Relaxed surfaces of RhRu3 (P21/m)

Miller indices refer to the conventional cell with roughly a = 4.7 Å, b = 2.7 Å, c = 8.6 Å, beta = 90.0°. A slab's termination, or an adsorbate's site, needn't be the most stable one. Unless it was free, the lattice is the bulk crystal's, which may come from another functional.

A (001) slab (2 Rh and 6 Ru atoms), relaxed in r2SCAN:
8
Lattice="2.7032 0 0 0 4.6885 0 0 0 20.7892" pbc="T T F"
Rh 0.676 0.391 7.218
Ru 2.027 2.742 7.306
Ru 0.676 1.93 9.346
Ru 2.027 4.325 9.341
Ru 0.676 0.364 11.448
Ru 2.027 2.758 11.444
Ru 0.676 1.946 13.483
Rh 2.027 4.297 13.571

A (001) slab with F added as an adsorbate (1 F, 8 Rh and 24 Ru atoms), relaxed in r2SCAN with the first 16 atoms held:
33
Lattice="5.4064 4.6885 0 -5.4064 4.6885 0 0 0 20.7892" pbc="T T F"
Rh -4.731 5.08 5.968
Rh -2.027 5.08 5.968
Rh 0.676 5.08 5.968
Rh 3.379 5.08 5.968
Ru -0.676 2.742 6.056
Ru 2.027 2.742 6.056
Ru -0.676 7.431 6.056
Ru 2.027 7.431 6.056
Ru -2.027 1.93 8.096
Ru 0.676 1.93 8.096
Ru -3.379 4.325 8.091
Ru -0.676 4.325 8.091
Ru 2.027 4.325 8.091
Ru 4.731 4.325 8.091
Ru -2.027 6.619 8.096
Ru 0.676 6.619 8.096
Ru -0.676 2.758 10.176
Ru 2.032 2.751 10.21
Ru -2.033 5.049 10.199
Ru 0.681 5.049 10.199
Ru -4.715 5.056 10.192
Ru 3.364 5.056 10.192
Ru -0.676 7.437 10.214
Ru 2.022 7.439 10.21
Ru -1.987 1.938 12.24
Ru 0.636 1.938 12.24
Ru -2.018 6.621 12.239
Ru 0.666 6.621 12.239
Rh -3.363 4.277 12.315
Rh -0.676 4.334 12.313
Rh 2.011 4.277 12.315
Rh 4.731 4.255 12.304
F -0.676 1.532 13.921

A (001) slab with F added as an adsorbate (1 F, 8 Rh and 24 Ru atoms), relaxed in r2SCAN with the first 16 atoms held:
33
Lattice="5.4064 4.6885 0 -5.4064 4.6885 0 0 0 20.7892" pbc="T T F"
Rh -4.731 5.08 5.968
Rh -2.027 5.08 5.968
Rh 0.676 5.08 5.968
Rh 3.379 5.08 5.968
Ru -0.676 2.742 6.056
Ru 2.027 2.742 6.056
Ru -0.676 7.431 6.056
Ru 2.027 7.431 6.056
Ru -2.027 1.93 8.096
Ru 0.676 1.93 8.096
Ru -3.379 4.325 8.091
Ru -0.676 4.325 8.091
Ru 2.027 4.325 8.091
Ru 4.731 4.325 8.091
Ru -2.027 6.619 8.096
Ru 0.676 6.619 8.096
Ru -0.681 2.755 10.208
Ru 2.032 2.755 10.208
Ru -4.731 5.05 10.194
Ru -2.032 5.052 10.198
Ru 0.676 5.058 10.193
Ru 3.383 5.052 10.198
Ru -0.676 7.445 10.19
Ru 2.028 7.445 10.19
Ru -2.007 1.95 12.235
Ru 0.676 1.943 12.233
Ru -2.048 6.638 12.235
Ru 0.675 6.632 12.238
Rh -3.369 4.315 12.315
Rh -0.683 4.263 12.31
Rh 2.034 4.262 12.31
Rh 4.72 4.315 12.315
F 0.674 6.524 14.168
